Relaxed surfaces of Cs3AsTe3 (C2/c)

Miller indices refer to the conventional cell with roughly a = 17.5 Å, b = 14.0 Å, c = 10.3 Å, beta = 101.3°. A slab's termination, or an adsorbate's site, needn't be the most stable one. Unless it was free, the lattice is the bulk crystal's, which may come from another functional.

A (110) slab (4 As, 12 Cs and 12 Te atoms), relaxed in r2SCAN+rVV10 with the first 12 atoms held:
28
Lattice="10.2639 0 0 1.7125 11.0658 0 0 0 26.0991" pbc="T T F"
Te 4.705 3.403 10.899
Cs 7.698 5.386 11.886
Cs 3.946 7.36 12.103
Te 7.447 9.196 12.078
As 10.086 9.003 12.375
Te 9.837 2.122 12.465
Te 10.691 6.747 13.634
As 1.89 10.932 13.724
Cs 6.318 1.509 13.996
Te 4.529 10.739 14.021
Cs 2.566 3.483 14.213
Te 5.559 5.466 15.2
Cs 7.899 8.004 8.249
Te 8.028 4.355 8.33
Te 4.463 6.736 8.443
As 5.392 4.318 8.467
Cs 7.443 0.945 9.771
Cs 1.284 4.975 9.868
Te 11.219 8.768 10.029
Cs 2.36 0.204 10.348
Cs 7.903 8.665 15.751
Te 9.309 0.101 16.07
Cs 8.98 3.894 16.231
Cs 2.821 7.924 16.328
As 4.872 4.551 17.632
Te 5.801 2.133 17.656
Cs 2.365 0.865 17.85
Te 2.236 4.514 17.769

A (110) slab (4 As, 12 Cs and 12 Te atoms), relaxed in r2SCAN+rVV10 with the first 14 atoms held:
28
Lattice="10.2639 0 0 1.7125 11.0658 0 0 0 28.394" pbc="T T F"
Te 9.346 0.202 11.802
Cs 9.078 4.088 11.829
Cs 2.789 7.961 12.238
Cs 2.566 0.694 13.348
As 4.954 4.681 13.386
Te 6.049 2.308 13.523
Te 2.315 4.427 13.634
Te 9.661 6.639 14.76
Te 5.927 8.758 14.871
As 7.022 6.385 15.008
Cs 9.411 10.372 15.046
Cs 9.187 3.104 16.156
Cs 2.899 6.978 16.565
Te 2.63 10.864 16.592
Te 9.934 2.289 8.353
As 0.265 0.01 9.426
Cs 6.456 1.733 9.685
Te 4.61 10.794 9.827
Cs 2.688 3.417 9.914
Te 5.565 5.494 10.959
Cs 7.573 8.745 11.465
Cs 4.404 2.321 16.929
Te 6.412 5.571 17.435
Cs 9.289 7.649 18.48
Te 7.366 0.271 18.567
Cs 5.52 9.333 18.709
As 11.712 11.056 18.968
Te 2.042 8.777 20.041

A (010) slab (8 As, 24 Cs and 24 Te atoms), relaxed in r2SCAN+rVV10:
56
Lattice="10.2639 0 0 3.4251 17.1325 0 0 0 29.4933" pbc="T T F"
Cs 3.707 3.262 8.571
Cs 4.85 13.87 8.571
Cs 7.698 0 8.715
Te 1.503 6.373 8.725
Te 7.054 10.76 8.725
Te 0.862 1.075 9.715
Cs 4.279 8.566 9.657
Te 7.695 16.058 9.715
Cs 8.223 6.731 10.167
Cs 10.598 10.402 10.167
Te 7.4 2.987 10.945
Te 11.421 14.145 10.945
As 10.049 2.968 11.174
As 1.92 5.488 11.157
As 6.637 11.644 11.157
As 8.772 14.164 11.174
Te 4.567 5.406 11.596
Te 3.99 11.726 11.596
Cs 3.921 1.625 12.355
Cs 4.636 15.507 12.355
Te 11.103 7.344 12.665
Te 7.718 9.789 12.665
Cs 7.698 0 13.238
Te 10.637 2.235 13.666
Cs 4.279 8.566 13.716
Te 8.184 14.897 13.666
Cs 7.82 4.969 14.251
Cs 11.001 12.164 14.251
Cs 2.688 4.969 15.242
Cs 5.869 12.164 15.242
Te 5.505 2.235 15.827
Cs 9.411 8.566 15.777
Te 3.052 14.897 15.827
Cs 2.566 0 16.255
Te 5.971 7.344 16.829
Te 2.586 9.789 16.829
Cs 9.053 1.625 17.138
Cs 9.768 15.507 17.138
Te 9.699 5.406 17.898
Te 9.122 11.726 17.898
As 4.917 2.968 18.319
As 7.052 5.488 18.336
As 11.769 11.644 18.336
As 3.64 14.164 18.319
Te 2.268 2.987 18.548
Te 6.289 14.145 18.548
Cs 3.091 6.731 19.326
Cs 5.466 10.402 19.326
Te 5.994 1.075 19.778
Cs 9.411 8.566 19.836
Te 12.827 16.058 19.778
Cs 2.566 0 20.779
Te 6.635 6.373 20.768
Te 12.186 10.76 20.768
Cs 8.839 3.262 20.922
Cs 9.982 13.87 20.922

A (31-1) slab (12 As, 36 Cs and 36 Te atoms), relaxed in r2SCAN+rVV10 with the first 32 atoms held:
84
Lattice="13.9849 0 0 -0.7416 17.3517 0 0 0 31.6685" pbc="T T F"
Cs 11.265 14.604 13.089
Cs 8.872 0.39 13.266
Cs 6.495 8.955 13.326
Cs 3.361 12.093 13.503
Cs 1.136 16.115 14.021
Cs 4.651 1.974 14.168
Cs 1.711 7.119 14.168
Te 5.027 15.516 14.283
As 7.182 14.026 14.702
As 7.641 5.211 14.766
Te 5.094 5.753 15.024
Te 12.695 0.307 15.502
Te 1.412 3.646 15.542
Cs 11.561 4.265 15.479
Te -0.235 12.761 15.581
Te 12.589 8.568 15.694
Te 9.055 7.117 15.975
Te 7.893 2.924 16.088
Te 6.246 12.039 16.126
Cs 10.082 11.42 16.189
Te 8.948 15.378 16.166
Te 2.564 9.932 16.644
As 0.017 10.474 16.902
As 0.476 1.659 16.966
Te 2.631 0.169 17.386
Cs 5.947 8.565 17.501
Cs 3.007 13.711 17.5
Cs 5.78 16.922 17.648
Cs 4.298 3.591 18.165
Cs 1.164 6.729 18.343
Cs 12.771 15.295 18.402
Cs 10.378 1.081 18.579
Cs 2.174 11.452 8.425
Cs 11.101 5.705 8.723
Cs 8.55 9.686 9.007
Cs 9.532 0.897 9.118
Te 12.72 9.28 9.095
Cs 11.554 13.097 9.275
As 0.835 7.704 9.602
As 0.618 16.243 9.676
Te 12.078 16.776 10.035
Te 7.577 6.336 10.261
Te 5.642 11.435 10.362
Te 8.39 14.735 10.426
Cs 4.649 15.355 10.457
Te 6.389 2.222 10.613
Cs 3.909 5.148 10.804
Te 2.839 0.687 10.869
Te 2.645 8.994 11.021
Te 0.904 13.911 10.988
Te -0.089 5.846 11.167
Te 10.32 3.555 11.668
As 7.757 4.148 11.76
As 7.4 12.758 11.833
Te 9.549 11.207 12.197
Cs 13.763 2.256 12.292
Cs 10.616 7.4 12.502
Cs 13.475 10.537 12.561
Cs 8.168 5.147 19.107
Cs 11.027 8.285 19.166
Cs 7.88 13.428 19.376
Te 12.094 4.478 19.471
As 0.258 2.927 19.836
As -0.099 11.537 19.909
Te 11.323 12.13 20
Te 7.747 9.839 20.502
Te 5.013 6.691 20.647
Te 6.755 1.774 20.68
Te 4.819 14.998 20.799
Cs 3.749 10.537 20.865
Te 1.269 13.462 21.056
Cs 3.01 0.33 21.211
Te 13.254 0.95 21.242
Te 2.016 4.25 21.307
Te 0.082 9.348 21.407
Te 8.824 16.26 21.634
As 6.298 16.794 21.993
As 6.823 7.981 22.066
Cs 10.089 2.588 22.393
Te 8.924 6.404 22.573
Cs 12.112 14.788 22.551
Cs 13.093 5.999 22.661
Cs 10.542 9.979 22.945
Cs 5.484 4.232 23.244

A (210) slab (12 As, 36 Cs and 36 Te atoms), relaxed in r2SCAN+rVV10 with the first 28 atoms held:
84
Lattice="10.2639 0 0 3.4251 32.8429 0 0 0 26.6084" pbc="T T F"
Te 9.469 12.479 11.844
Te 8.124 5.494 11.989
Te 5.559 30.146 12.021
As 8.729 2.949 12.432
Te 7.949 19.541 12.374
Cs 9.078 28.546 12.419
Cs 5.985 8.767 12.52
Cs 7.475 15.744 12.524
As 5.309 19.22 12.524
Te 1.104 2.669 12.649
Cs 12.83 24.841 12.732
Cs 2.343 14.979 12.992
Cs 4.606 4.41 13.231
Te 4.214 21.505 13.178
Cs 2.233 10.558 13.377
Te 6.049 26.306 13.43
Cs 7.921 32.833 13.616
Cs 7.698 22.97 13.876
Te 5.735 12.3 13.959
Cs 0.853 6.202 14.088
As 4.954 28.592 14.084
Cs 13.053 32.068 14.084
As 8.374 12.019 14.177
Cs 11.45 19.265 14.189
Te 12.579 28.271 14.235
Te 8.979 9.474 14.619
Te 4.705 17.666 14.588
Te 7.634 2.49 14.764
Cs 9.195 31.767 7.823
Te 7.982 2.019 8.262
Te 9.796 27.99 8.446
Te 3.865 19.629 8.512
As 10.482 25.473 8.675
Te 6.253 8.861 8.801
Cs 11.589 14.353 8.787
Cs 5.723 5.071 8.906
As 3.64 8.678 8.876
Cs 7.301 18.128 8.855
Te 2.839 25.211 9.051
Cs 0.661 4.425 9.386
Te 2.642 10.962 9.634
Cs 6.354 26.993 9.698
Cs 0.595 0.095 9.923
Te 4.537 15.789 9.913
Cs 5.804 22.604 9.932
Te 4.106 1.642 9.977
Cs 6.04 12.4 10.04
Cs 11.383 21.542 10.244
As 6.706 1.603 10.519
Cs 9.752 8.922 10.528
Te 10.907 17.633 10.468
As 3.285 18.057 10.494
Cs 12.734 28.649 10.482
Te 2.962 7.108 10.924
Te 9.314 24.781 10.948
Te 10.736 31.946 11.114
Te 9.792 15.865 15.494
Te 3.877 7.861 15.684
Te 11.214 23.03 15.66
Cs 7.351 6.047 16.08
As 10.397 13.365 16.089
Cs 7.793 19.163 16.126
As 6.979 29.754 16.115
Te 9.621 30.179 16.14
Cs 9.145 26.269 16.364
Cs 0.799 2.569 16.568
Te 2.733 13.327 16.632
Cs 6.243 14.873 16.685
Cs 4.46 25.208 16.676
Te 5.727 32.023 16.696
Cs 3.91 20.818 16.91
Te 4.197 4.007 16.974
Cs 6.178 10.544 17.222
Te 7.425 22.601 17.557
As 3.199 6.291 17.733
Cs 1.115 9.897 17.702
Cs 5.514 0.616 17.822
Te 10.85 6.108 17.807
Cs 13.227 29.683 17.754
As 10.046 22.339 17.933
Te 6.399 28.183 18.097
Te 10.732 19.821 18.162
Te 9.121 12.95 18.346
Cs 11.333 16.045 18.785

A (20-1) slab (8 As, 24 Cs and 24 Te atoms), relaxed in r2SCAN+rVV10:
56
Lattice="14.0101 0 0 -7.0051 12.104 0 0 0 31.5828" pbc="T T F"
Cs 3.937 1.704 8.355
Te -3.702 8.037 8.732
As 3.656 5.851 10.027
Cs -0.128 7.487 10.171
Cs 6.696 8.543 10.184
Te -1.14 11.093 10.23
Cs 8.354 1.574 10.288
Te 5.948 4.553 10.322
Cs -1.01 1.846 10.38
Te -5.24 11.64 10.412
Te 1.852 4.045 10.578
As -3.407 9.75 10.645
Cs 9.641 5.709 11.829
Te 3.408 7.737 11.857
Te 3.776 11.6 12.259
Cs 4.257 1.618 12.563
Te 12.091 3.296 13.727
As -3.614 9.572 13.715
Te 8.087 2.47 13.831
Cs 5.549 5.404 13.929
Cs 0.387 10.704 13.914
Cs 1.125 5.532 13.982
Te 8.029 8.396 14.015
Cs 0.392 0.186 14.124
Te -1.926 7.601 14.095
As 10.447 1.3 14.169
Cs 4.344 9.254 15.43
Te -3.221 11.371 15.65
Te 3.221 3.131 15.933
Cs 9.666 5.249 16.153
As 10.568 1.098 17.414
Cs 6.613 2.212 17.458
Te 1.926 6.901 17.488
Te 5.981 6.107 17.568
Cs -1.125 8.971 17.601
Cs -0.387 3.799 17.669
Cs 8.461 9.099 17.653
Te 5.924 12.033 17.752
As 3.614 4.931 17.867
Te 1.919 11.207 17.856
Cs 2.748 0.781 19.02
Te 10.234 2.902 19.324
Te -3.408 6.766 19.726
Cs 4.369 8.794 19.753
As 3.407 4.753 20.938
Te -1.852 10.457 21.005
Cs 8.015 0.553 21.203
Te 5.24 2.862 21.171
Cs 12.662 0.825 21.295
Te 8.062 9.95 21.261
Te 1.14 3.41 21.353
Cs 7.315 5.96 21.399
Cs 0.128 7.016 21.412
As -3.656 8.652 21.556
Te 3.702 6.466 22.851
Cs 3.068 0.695 23.228

A (111) slab (8 As, 24 Cs and 24 Te atoms), relaxed in r2SCAN+rVV10 with the first 18 atoms held:
56
Lattice="11.1975 0 0 -4.0027 15.8072 0 0 0 29.4527" pbc="T T F"
Cs 3.05 5.155 12.24
Cs 6.901 13.303 12.442
Te -0.677 4.682 12.949
Te 3.251 12.903 13.211
Te 5.467 2.546 13.343
Te 7.92 9.792 13.627
Cs 8.855 0.764 14.173
Cs 4.121 9.186 14.237
Cs 7.092 6.042 14.303
Cs 1.673 2.387 15.149
Cs 0.641 15.05 15.215
Cs -0.091 7.664 15.279
Te -3.158 14.443 15.826
Te 3.297 5.882 16.109
Te 1.511 11.332 16.241
Te 9.442 3.746 16.504
Cs -2.139 10.932 17.011
Cs 5.715 3.273 17.213
Cs -0.278 9.646 8.361
Cs 3.158 6.47 8.494
Cs -1.612 14.768 8.603
Te -0.565 5.813 8.782
Te 1.587 13.052 9.225
Te 3.806 2.859 9.307
Te 7.877 11.209 9.578
Cs 0.2 2.378 10.127
Cs 7.472 3.807 10.214
Cs 4.278 10.843 10.241
Te 4.747 15.636 10.318
Te 5.962 7.512 10.86
As 8.108 9.038 11.111
As 4.612 1.193 11.229
As -0.816 6.722 11.223
As 2.561 14.523 11.193
Te 1.294 8.318 11.537
Te 2.442 0.054 12.174
Cs -0.281 11.842 12.401
Cs 5.043 12.393 17.052
Te 6.323 8.374 17.279
Te 7.47 0.11 17.915
As 9.58 1.706 18.23
As 4.153 7.235 18.224
As 2.201 9.712 18.259
As -3.346 15.198 18.342
Te 2.803 0.916 18.593
Te 0.015 8.599 19.135
Cs 1.293 4.621 19.239
Cs 0.484 13.393 19.211
Cs 8.565 6.05 19.326
Te -3.115 13.027 19.874
Te 4.959 5.569 20.146
Te 3.175 11.183 20.228
Te 9.33 2.615 20.67
Cs 6.374 9.468 20.85
Cs 5.607 1.958 20.959
Cs 5.04 14.589 21.092

A (101) slab (12 As, 36 Cs and 36 Te atoms), relaxed in r2SCAN+rVV10:
84
Lattice="14.0101 0 0 0 21.9297 0 0 0 28.5587" pbc="T T F"
Cs 10.669 8.963 8.412
As 10.878 4.713 8.537
Cs 2.554 7.456 8.627
As 10.179 15.436 8.555
Cs 4.531 18.23 8.553
Cs 12.239 20.313 8.764
Te 10.908 2.157 9.251
Cs 0.677 2.315 9.324
Te 10.274 12.881 9.33
Te 13.028 5.966 9.473
Cs 6.455 12.944 9.473
Te 7.976 16.526 9.482
Te 9.017 5.867 9.974
Te 12.014 16.69 9.963
Te 3.793 4.188 10.169
Te 3.317 14.995 10.194
Te 1.728 20.299 10.256
Te 5.15 9.359 10.549
Cs 7.245 2.278 10.585
Cs 13.868 13.223 10.677
Te 5.825 20.592 11.135
Te 1.045 9.591 11.307
As 3.373 2.27 11.961
As 3.646 13.166 12.099
Cs 9.516 19.094 12.117
As 3.445 21.057 12.142
Cs 0.967 17.057 12.247
Cs 11.356 4.074 12.422
Cs 6.073 6.166 12.361
Cs 11.441 8.248 12.426
As 3.434 10.085 12.377
Cs 5.53 17.049 12.407
Cs 1.559 6.133 12.489
Cs 9.712 14.888 12.457
Te 0.994 2.536 13.133
Te 5.997 13.486 13.295
Cs 13.579 20.838 13.524
Cs 7.421 9.903 13.659
Te 5.034 2.803 13.892
Te 10.191 0.645 14.047
Te 1.976 13.784 14.006
Te 10.856 11.61 14.308
Te 3.154 19.436 14.251
Te 3.819 8.471 14.512
Te 12.034 17.262 14.553
Te 8.976 6.313 14.666
Cs 6.589 21.142 14.9
Cs 0.431 10.207 15.035
Te 8.014 17.559 15.264
Te 13.016 6.579 15.426
Cs 2.569 0.867 16.133
Cs 12.451 2.982 16.07
Cs 2.654 5.042 16.137
Cs 4.298 16.158 16.101
Cs 7.938 2.95 16.198
Cs 8.481 13.996 16.151
As 10.576 20.96 16.181
Cs 13.043 13.989 16.312
As 10.565 9.988 16.417
Cs 4.494 11.951 16.441
As 10.364 17.879 16.459
As 10.637 6.845 16.598
Te 12.965 21.454 17.252
Te 8.185 10.453 17.423
Cs 0.142 17.823 17.882
Cs 6.766 6.838 17.974
Te 8.86 21.687 18.009
Te 12.283 10.746 18.303
Te 10.218 4.927 18.39
Te 10.693 16.05 18.365
Te 4.993 3.249 18.585
Te 1.996 14.355 18.596
Te 0.982 3.149 19.085
Te 6.034 14.52 19.076
Cs 7.555 18.101 19.086
Cs 13.333 6.801 19.235
Te 3.736 18.165 19.229
Te 3.102 6.959 19.308
Cs 1.771 10.732 19.794
Cs 11.456 1.659 19.931
As 3.132 4.403 20.022
Cs 9.479 12.816 20.005
As 3.831 15.61 20.003
Cs 3.341 0.152 20.147

A (11-1) slab (8 As, 24 Cs and 24 Te atoms), relaxed in r2SCAN+rVV10:
56
Lattice="11.1975 0 0 0.8631 13.9583 0 0 0 32.0671" pbc="T T F"
Cs 9.218 11.822 8.496
Te 0.678 8.875 8.813
Te 6.752 1.426 8.985
Cs 4.36 8.983 8.984
Cs 10.28 2.404 9.471
Te 5.143 5.38 9.601
Cs 8.631 7.051 10.053
Te 0.94 12.797 10.469
As 5.919 3.172 10.787
Cs 4.692 13.606 10.89
As 0.759 10.247 11.071
Cs 1.784 6.234 11.613
Te 7.342 10.456 11.567
Te 8.056 3.939 12.153
Te 1.498 2.4 12.282
Te 3.095 9.87 12.299
Cs 8.027 0.181 12.602
As 9.599 10.228 13.031
Cs 5.831 6.997 13.139
As 3.781 3.138 13.302
Te 9.649 7.688 13.654
Cs 1.769 13.1 14.214
Te 4.663 0.915 14.455
Cs 10.676 4.286 14.812
Cs 5.762 10.963 14.9
Te 3.211 4.949 15.173
Te 9.481 11.589 15.33
Cs 1.375 8.989 15.863
Cs 6.683 3.782 16.204
Te 9.775 1.182 16.737
Te 4.847 7.821 16.894
Cs 2.296 1.808 17.168
Cs 8.579 8.484 17.255
Te 3.395 11.855 17.612
Cs 7.152 13.629 17.853
Te 9.607 5.082 18.413
As 4.277 9.632 18.765
Cs 2.227 5.774 18.929
As 9.657 2.543 19.036
Cs 11.228 12.589 19.465
Te 4.963 2.901 19.768
Te 6.56 10.37 19.785
Te 11.2 8.832 19.914
Te 0.716 2.315 20.5
Cs 6.274 6.536 20.454
As 7.299 2.524 20.996
Cs 4.229 13.123 21.177
As 2.139 9.599 21.28
Te 7.981 13.932 21.598
Cs 10.624 5.719 22.014
Te 2.915 7.39 22.466
Cs 8.975 10.366 22.597
Cs 3.698 3.788 23.083
Te 1.306 11.345 23.083
Te 7.38 3.895 23.254
Cs 10.037 0.948 23.572

A (001) slab (8 As, 24 Cs and 24 Te atoms), relaxed in r2SCAN+rVV10 with the first 34 atoms held:
56
Lattice="11.1975 0 0 -2.4329 10.93 0 0 0 38.0771" pbc="T T F"
As 0.027 4.354 13.222
Te 2.414 0.605 13.373
Te 9.088 2.989 14.002
Te 4.386 4.165 14.01
Te -0.138 6.549 14.639
As 2.249 2.799 14.79
Cs 7.261 6.47 15.496
Te 4.651 9.401 15.674
Cs 8.216 10.795 15.776
Cs 6.189 2.09 16.522
Cs 1 9.583 16.522
Cs 3.049 5.96 17.268
Te 2.462 2.177 17.37
Cs 10.232 4.087 17.549
As 5.305 9.328 18.255
Te -1.714 7.813 18.405
Te 8.607 0.781 19.034
Te 6.437 5.114 19.043
Te 3.127 9.012 19.672
As 7.306 7.497 19.822
Cs 4.812 1.808 20.528
Te 1.384 3.718 20.707
Cs -1.635 10.865 20.809
Cs 8.855 3.805 21.555
Cs 0.413 7.242 21.555
Cs 4.395 6.03 22.301
Te 7.96 7.424 22.403
Cs 5.35 10.355 22.581
As 1.597 3.095 23.287
Te 1.551 10.276 23.438
Te 10.658 1.73 24.067
Te 5.956 2.906 24.075
Te 1.432 5.29 24.704
As 3.819 1.541 24.855
As 4.458 10.124 9.237
Te 7.155 1.791 9.313
Te 1.965 9.831 9.914
Cs 3.438 2.621 10.218
Te -0.083 5 10.685
Cs 10.471 1.251 10.832
Cs 7.359 5.014 11.203
Te 6.031 8.989 11.184
Cs -1.155 8.488 11.394
Cs 2.9 7.253 12.417
Cs 6.192 0.71 12.743
Cs 8.851 5.185 25.334
Cs -1.486 9.571 25.66
Cs 2.568 8.337 26.683
Cs 7.685 0.881 26.874
Te 6.58 7.836 26.894
Cs 4.573 4.644 27.245
Te 3.929 0.895 27.392
Cs 0.409 3.274 27.859
Te -0.552 6.994 28.163
Te 7.889 4.104 28.764
As 8.153 6.701 28.84

A (100) slab (8 As, 24 Cs and 24 Te atoms), relaxed in r2SCAN+rVV10:
56
Lattice="10.2639 0 0 0 14.0101 0 0 0 32.2331" pbc="T T F"
Cs 6.017 0.551 8.323
Cs 0.885 13.46 8.323
As 0.163 3.568 8.671
As 5.295 10.442 8.671
Te 2.743 2.968 8.781
Te 7.875 11.042 8.781
Te 9.906 5.853 9.818
Te 4.774 8.157 9.818
Cs 6.305 4.633 10.068
Cs 1.173 9.377 10.068
Te 9.175 1.901 10.317
Te 4.043 12.109 10.317
Cs 2.715 5.428 11.748
Cs 7.847 8.582 11.748
Cs 2.373 1.102 11.95
Cs 7.505 12.908 11.95
Te 5.922 2.071 13.054
Te 0.79 11.939 13.054
Cs 9.063 4.348 13.444
Cs 3.931 9.663 13.444
Te 5.601 6.063 13.996
Te 0.469 7.947 13.996
Te 2.307 3.355 14.945
As 4.951 3.653 14.898
As 10.083 10.357 14.898
Te 7.439 10.655 14.945
Cs 9.11 0.348 15.481
Cs 3.978 13.662 15.481
Cs 2.866 6.657 16.752
Cs 7.998 7.353 16.752
As 7.026 3.352 17.335
Te 9.67 3.65 17.288
Te 4.538 10.36 17.288
As 1.894 10.658 17.335
Te 6.376 0.942 18.237
Te 1.244 13.068 18.237
Cs 2.913 2.657 18.789
Cs 8.045 11.353 18.789
Te 6.055 4.934 19.18
Te 0.923 9.076 19.18
Cs 9.603 5.903 20.283
Cs 4.471 8.107 20.283
Cs 9.262 1.577 20.485
Cs 4.13 12.433 20.485
Te 2.802 5.104 21.916
Te 7.934 8.906 21.916
Cs 5.671 2.372 22.165
Cs 0.539 11.638 22.165
Te 2.071 1.152 22.415
Te 7.203 12.858 22.415
Te 9.233 4.037 23.452
Te 4.101 9.973 23.452
As 1.549 3.437 23.562
As 6.681 10.573 23.562
Cs 5.96 6.455 23.911
Cs 0.828 7.556 23.911

A (22-1) slab (12 As, 36 Cs and 36 Te atoms), relaxed in r2SCAN+rVV10 with the first 38 atoms held:
84
Lattice="11.1975 0 0 -0.7067 21.8167 0 0 0 31.643" pbc="T T F"
Cs 9.772 3.832 12.874
Te 0.797 0.629 12.991
Cs 9.796 8.07 13.122
Te 3.404 12.559 13.232
Te 2.373 4.592 13.277
Te 3.355 16.853 13.324
Te 2.325 8.886 13.368
Cs 7.13 13.375 13.479
Te 4.932 20.815 13.61
Cs 7.155 17.613 13.727
As 7.816 0.184 14.447
As 3.19 14.7 14.802
Cs 5.336 6.524 14.886
Cs -0.025 11.658 14.926
Cs 0.169 19.052 14.881
Te 7.378 9.883 15.298
Te 10.029 15.354 15.28
Cs 3.511 1.684 15.35
Te 7.162 2.537 15.509
Te 8.901 5.892 16.134
Cs 1.355 6.745 16.293
Te 7.978 20.363 16.345
Te 5.327 14.892 16.363
Cs 4.184 18.588 16.717
Cs 10.727 1.905 16.757
Cs 3.99 11.194 16.762
As 0.969 15.546 16.841
As 8.247 8.245 17.196
Cs 8.202 12.633 17.916
Te 10.425 9.431 18.033
Cs 8.226 16.871 18.164
Te 0.804 13.393 18.319
Te 1.834 21.36 18.275
Te 2.492 3.837 18.366
Te 0.755 17.687 18.411
Cs 6.267 0.359 18.521
Te 4.069 7.8 18.652
Cs 6.291 4.597 18.769
Te 4.947 3.547 8.327
Te 4.777 7.769 8.349
Cs 8.48 4.305 8.388
Cs 8.358 8.81 8.734
Te 6.115 11.89 8.83
As 8.336 13.123 9.349
Cs 6.748 19.394 9.681
Cs 1.933 10.028 9.763
Cs 1.529 2.949 9.892
As 4.702 5.688 9.851
Te 9.095 0.914 10.14
Te 0.268 6.52 10.257
Cs 4.328 14.703 10.265
Te 7.9 15.502 10.462
Te 9.58 11.595 11.176
Te 9.952 18.831 11.197
Cs 2.192 19.986 11.234
Te 6.977 6.006 11.302
As 2.473 6.712 11.744
Cs 5.723 9.616 11.787
Cs 0.203 15.038 11.794
Cs 5.731 2.47 11.853
As 9.17 21.193 12.137
As 6.187 9.053 19.506
Cs 10.333 5.959 19.79
Cs 3.956 15.208 19.849
As 2.393 1.717 19.899
Cs 9.634 20.63 19.856
Te 9.086 2.423 20.341
Cs 1.967 10.26 20.409
Te 5.404 11.415 20.446
Te 5.777 18.651 20.467
Te 7.456 14.744 21.181
Te 4.598 1.91 21.386
Cs -0.169 15.543 21.378
Te 6.968 7.515 21.503
As 0.164 2.742 21.792
Cs 3.337 5.48 21.751
Cs 2.226 20.218 21.88
Cs 8.609 10.852 21.962
As 7.02 17.123 22.294
Te 9.241 18.356 22.813
Cs 6.999 21.436 22.909
Te 0.089 0.66 23.294
Cs 7.583 4.124 23.255
Te -0.081 4.882 23.316

A (021) slab (8 As, 24 Cs and 24 Te atoms), relaxed in r2SCAN+rVV10 with the first 22 atoms held:
56
Lattice="13.9849 0 0 5.585 15.3198 0 0 0 27.4716" pbc="T T F"
Te 5.225 0.061 11.597
Te 9.23 9.867 11.694
Cs 12.825 7.729 12.131
Cs 11.319 2.372 12.24
Te 15.711 10.331 12.471
Te 15.142 4.586 12.566
Te 6.85 14.287 12.85
Te 5.078 6.443 12.908
Cs 5.562 10.326 13.093
As 9.397 13.972 13.361
Cs 8.969 6.639 13.532
Cs 4.325 2.945 13.94
As 9.482 10.932 14.111
Cs 13.317 14.578 14.379
Te 8.215 3.141 14.564
Te 12.029 10.616 14.622
Te 12.137 4.998 14.905
Te 17.153 14.573 15.001
Cs 15.959 7.212 15.231
Cs 14.453 1.855 15.34
Te 9.649 15.037 15.778
Te 8.068 9.523 15.874
Cs 10.808 8.353 8.421
As 10.282 2.41 8.53
Cs 14 5.17 8.687
Te 14.342 9.158 8.795
Te 12.709 1.562 8.852
Te 3.769 4.883 9.204
Te 4.419 10.747 9.219
Cs 6.35 7.55 9.477
Cs 7.662 12.688 9.628
Te 10.171 4.952 9.726
Te 8.832 0.726 9.897
Cs 2.1 1.739 10.314
As 16.548 9.168 10.268
Cs 6.863 3.57 10.902
Cs 12.783 12.069 10.874
Cs 17.21 13.737 11.053
As 2.942 6.142 11.338
As 10.352 3.442 16.134
Cs 15.653 11.166 16.419
Cs 6.43 6.014 16.57
Cs 6.096 12.835 16.598
As 10.731 0.416 17.203
Cs 11.194 7.844 17.157
Te 4.462 8.858 17.575
Te 3.122 4.631 17.746
Cs 11.216 12.215 17.844
Cs 6.944 2.034 17.994
Te 9.524 4.701 18.268
Te 14.46 14.157 18.252
Te 14.57 8.022 18.62
Te 12.937 0.425 18.677
Cs 13.279 4.413 18.784
As 3.012 7.174 18.942
Cs 2.486 1.231 19.051
